Relaxed crystal structures

Ti3NbC2N2 (P4/mmm), relaxed in r2SCAN:
{"group": "P4/mmm", "cell": {"a": 4.329, "c": 4.323}, "sites": [["Nb", "1a", 0, 0, 0], ["Ti", "1c", 0.5, 0.5, 0], ["Ti", "2e", 0, 0.5, 0.5], ["C", "2f", 0, 0.5, 0], ["N", "1b", 0, 0, 0.5], ["N", "1d", 0.5, 0.5, 0.5]]}

MgTi2NbN4 (Cmmm), relaxed in r2SCAN:
{"group": "Cmmm", "cell": {"a": 8.578, "b": 6.099, "c": 3.022}, "sites": [["Nb", "2a", 0, 0, 0], ["Mg", "2b", 0.5, 0, 0], ["Ti", "4f", 0.25, 0.25, 0.5], ["N", "4g", 0.2516, 0, 0], ["N", "4j", 0, 0.2507, 0.5]]}

Ti2NbC2N (P-3m1), relaxed in r2SCAN:
{"group": "P-3m1", "cell": {"a": 3.079, "c": 7.536}, "sites": [["Nb", "1a", 0, 0, 0], ["C", "2d", "1/3", "2/3", 0.177], ["Ti", "2d", "1/3", "2/3", 0.6669], ["N", "1b", 0, 0, 0.5]]}

Ti3NbC2N2 (R-3m), relaxed in r2SCAN:
{"group": "R-3m", "cell": {"a": 3.058, "c": 29.944}, "sites": [["Nb", "3a", 0, 0, 0], ["C", "6c", 0, 0, 0.3779], ["Ti", "6c", 0, 0, 0.2488], ["N", "6c", 0, 0, 0.1268], ["Ti", "3b", 0, 0, 0.5]]}

Ti2NbH7 (P-3m1), relaxed in r2SCAN:
{"group": "P-3m1", "cell": {"a": 3.159, "c": 7.775}, "sites": [["Nb", "1a", 0, 0, 0], ["Ti", "2d", "1/3", "2/3", 0.6626], ["H", "2c", 0, 0, 0.2477], ["H", "2d", "1/3", "2/3", 0.909], ["H", "2d", "1/3", "2/3", 0.4012], ["H", "1b", 0, 0, 0.5]]}

Ti2NbC2N (Immm), relaxed in r2SCAN:
{"group": "Immm", "cell": {"a": 3.079, "b": 9.279, "c": 4.336}, "sites": [["Nb", "2a", 0, 0, 0], ["Ti", "4g", 0, 0.3287, 0], ["N", "2c", 0.5, 0.5, 0], ["C", "4h", 0, 0.329, 0.5]]}

Ti3NbC3N (Pm-3m), relaxed in r2SCAN:
{"group": "Pm-3m", "cell": {"a": 4.35}, "sites": [["Ti", "3c", 0, 0.5, 0.5], ["Nb", "1a", 0, 0, 0], ["N", "1b", 0.5, 0.5, 0.5], ["C", "3d", 0.5, 0, 0]]}

Ti4NbC3N2 (R3m), relaxed in r2SCAN:
{"group": "R3m", "cell": {"a": 3.058, "c": 37.447}, "sites": [["Nb", "3a", 0, 0, 0], ["Ti", "3a", 0, 0, 0.4011], ["Ti", "3a", 0, 0, 0.8001], ["Ti", "3a", 0, 0, 0.1991], ["Ti", "3a", 0, 0, 0.5983], ["C", "3a", 0, 0, 0.7023], ["N", "3a", 0, 0, 0.1015], ["N", "3a", 0, 0, 0.4987], ["C", "3a", 0, 0, 0.8978], ["C", "3a", 0, 0, 0.2981]]}

Ti4NbC3N2 (R-3m), relaxed in r2SCAN:
{"group": "R-3m", "cell": {"a": 3.056, "c": 37.48}, "sites": [["Nb", "3a", 0, 0, 0], ["Ti", "6c", 0, 0, 0.4008], ["Ti", "6c", 0, 0, 0.199], ["C", "6c", 0, 0, 0.2976], ["N", "6c", 0, 0, 0.1008], ["C", "3b", 0, 0, 0.5]]}

Ti3NbC3N (P4/mmm), relaxed in r2SCAN:
{"group": "P4/mmm", "cell": {"a": 3.078, "c": 8.675}, "sites": [["Nb", "1a", 0, 0, 0], ["C", "1c", 0.5, 0.5, 0], ["Ti", "2h", 0.5, 0.5, 0.2544], ["C", "2g", 0, 0, 0.2564], ["Ti", "1b", 0, 0, 0.5], ["N", "1d", 0.5, 0.5, 0.5]]}

TiNbB4 (P6/mmm), relaxed in PBEsol:
{"group": "P6/mmm", "cell": {"a": 3.058, "c": 6.464}, "sites": [["Ti", "1a", 0, 0, 0], ["Nb", "1b", 0, 0, 0.5], ["B", "4h", "1/3", "2/3", 0.2416]]}

Ti3NbMoC5 (R3m), relaxed in r2SCAN:
{"group": "R3m", "cell": {"a": 3.081, "c": 37.887}, "sites": [["Nb", "3a", 0, 0, 0], ["Ti", "3a", 0, 0, 0.4013], ["Mo", "3a", 0, 0, 0.8006], ["Ti", "3a", 0, 0, 0.2002], ["Ti", "3a", 0, 0, 0.5993], ["C", "3a", 0, 0, 0.7017], ["C", "3a", 0, 0, 0.1006], ["C", "3a", 0, 0, 0.5006], ["C", "3a", 0, 0, 0.8995], ["C", "3a", 0, 0, 0.2988]]}

Ti4NbC3N2 (Immm), relaxed in r2SCAN:
{"group": "Immm", "cell": {"a": 3.058, "b": 15.294, "c": 4.324}, "sites": [["Nb", "2a", 0, 0, 0], ["Ti", "4g", 0, 0.1992, 0], ["Ti", "4g", 0, 0.3998, 0], ["C", "2c", 0.5, 0.5, 0], ["N", "4h", 0, 0.2008, 0.5], ["C", "4h", 0, 0.395, 0.5]]}

Ti4NbC3N2 (C2/m), relaxed in r2SCAN:
{"group": "C2/m", "cell": {"a": 10.165, "b": 3.058, "c": 7.498, "beta": 119.77}, "sites": [["Nb", "2a", 0, 0, 0], ["Ti", "4i", 0.1975, 0, 0.7997], ["Ti", "4i", 0.4003, 0, 0.5948], ["N", "4i", 0.2016, 0, 0.3044], ["C", "4i", 0.3984, 0, 0.104], ["C", "2c", 0, 0, 0.5]]}

Ti4NbC3N2 (I4/mmm), relaxed in r2SCAN:
{"group": "I4/mmm", "cell": {"a": 3.064, "c": 21.565}, "sites": [["Nb", "2a", 0, 0, 0], ["Ti", "4e", 0, 0, 0.1999], ["Ti", "4e", 0, 0, 0.3976], ["C", "2b", 0, 0, 0.5], ["C", "4e", 0, 0, 0.1032], ["N", "4e", 0, 0, 0.2986]]}
